Relaxed crystal structures

LaOS (C2/m), relaxed in r2SCAN:
{"group": "C2/m", "cell": {"a": 5.768, "b": 5.816, "c": 7.159, "beta": 102.38}, "sites": [["La", "4i", 0.2889, 0, 0.1775], ["O", "4g", 0, 0.2551, 0], ["S", "4i", 0.8594, 0, 0.3799]]}

LaOS (C2/m), relaxed in r2SCAN:
{"group": "C2/m", "cell": {"a": 6.291, "b": 5.796, "c": 6.833, "beta": 84.83}, "sites": [["La", "4i", 0.7374, 0, 0.1721], ["O", "4g", 0, 0.2509, 0], ["S", "4h", 0, 0.1808, 0.5]]}

LaInO2 (R-3m), relaxed in r2SCAN:
{"group": "R-3m", "cell": {"a": 3.734, "c": 19.107}, "sites": [["In", "3a", 0, 0, 0], ["La", "3b", 0, 0, 0.5], ["O", "6c", 0, 0, 0.2277]]}

LaInO2 (P-3m1), relaxed in r2SCAN:
{"group": "P-3m1", "cell": {"a": 3.924, "c": 14.518}, "sites": [["La", "2d", "1/3", "2/3", 0.3919], ["O", "2d", "1/3", "2/3", 0.5604], ["O", "2c", 0, 0, 0.2956], ["In", "2c", 0, 0, 0.157]]}

LaScO2S (Amm2), relaxed in r2SCAN:
{"group": "Amm2", "cell": {"a": 4.002, "b": 3.716, "c": 11.611}, "sites": [["La", "2a", 0, 0, 0], ["Sc", "2b", 0.5, 0, 0.3092], ["O", "2a", 0, 0, 0.3636], ["O", "2b", 0.5, 0, 0.8934], ["S", "2b", 0.5, 0, 0.6324]]}

LaSbO3 (I4mm), relaxed in r2SCAN:
{"group": "I4mm", "cell": {"a": 3.606, "c": 12.792}, "sites": [["La", "2a", 0, 0, 0], ["Sb", "2a", 0, 0, 0.2839], ["O", "4b", 0, 0.5, 0.3567], ["O", "2a", 0, 0, 0.5387]]}

La2TiO4S (Imm2), relaxed in r2SCAN:
{"group": "Imm2", "cell": {"a": 16.386, "b": 4.025, "c": 4.382}, "sites": [["La", "4c", 0.177, 0, 0], ["Ti", "2b", 0, 0.5, 0.3398], ["S", "2a", 0, 0, 0.6208], ["O", "4c", 0.0884, 0.5, 0.1181], ["O", "4c", 0.2645, 0.5, -0.0034]]}

La2TiO3S2 (Cm), relaxed in r2SCAN:
{"group": "Cm", "cell": {"a": 17.425, "b": 4.131, "c": 4.223, "beta": 92.25}, "sites": [["La", "2a", 0.167, 0, 0.68], ["La", "2a", 0.806, 0, 0.1985], ["Ti", "2a", 0.5006, 0, -0.0295], ["S", "2a", 0.0097, 0, 0.2334], ["S", "2a", 0.385, 0, 0.7113], ["O", "2a", 0.5778, 0, 0.7333], ["O", "2a", 0.7398, 0, 0.6872], ["O", "2a", 0.2299, 0, 0.1897]]}
